Relaxed structures from a DFT study of the gas-phase ligand exchange MoBr4 + Al(CH3)2Cl → MoBr3Cl + Al(CH3)2Br

They can include metastable forms and fragments. Learned potentials proposed many of the starting structures.

An intermediate (1 Al, 4 Br, 2 C, 1 Cl, 6 H and 1 Mo atoms, triplet), relaxed in ωB97X-D3(BJ):
15
pbc="F F F"
Mo 0.095 -0.098 -2.626
Br -0.547 -1.705 -0.859
Br -1.462 1.12 -3.919
Br 2.323 0.67 -2.708
Br 0.372 -1.901 -4.194
Al -0.183 0.129 0.834
C -1.774 0.159 1.939
H -2.693 0.197 1.331
H -1.78 1.043 2.601
H -1.835 -0.731 2.587
C 1.666 -0.098 1.371
H 2.337 -0.168 0.501
H 1.804 -1.01 1.978
H 2.007 0.755 1.982
Cl -0.331 1.638 -0.815

The reactants' complex (1 Al, 4 Br, 2 C, 1 Cl, 6 H and 1 Mo atoms, triplet), relaxed in ωB97X-D3(BJ):
15
pbc="F F F"
Mo -0.069 -1.38 1.632
Br 0.513 -1.978 3.895
Br -2.409 -1.48 2.002
Br 1.039 0.8 1.943
Br 0.991 -3.231 0.617
Al 0.761 0.586 -0.49
C 0.198 2.313 -1.151
H -0.038 2.269 -2.227
H 0.993 3.066 -1.022
H -0.7 2.68 -0.626
C -0.761 -0.731 -0.64
H -0.363 -0.813 -1.676
H -1.654 -0.091 -0.665
H -1.105 -1.762 -0.491
Cl 2.605 -0.248 -1.1
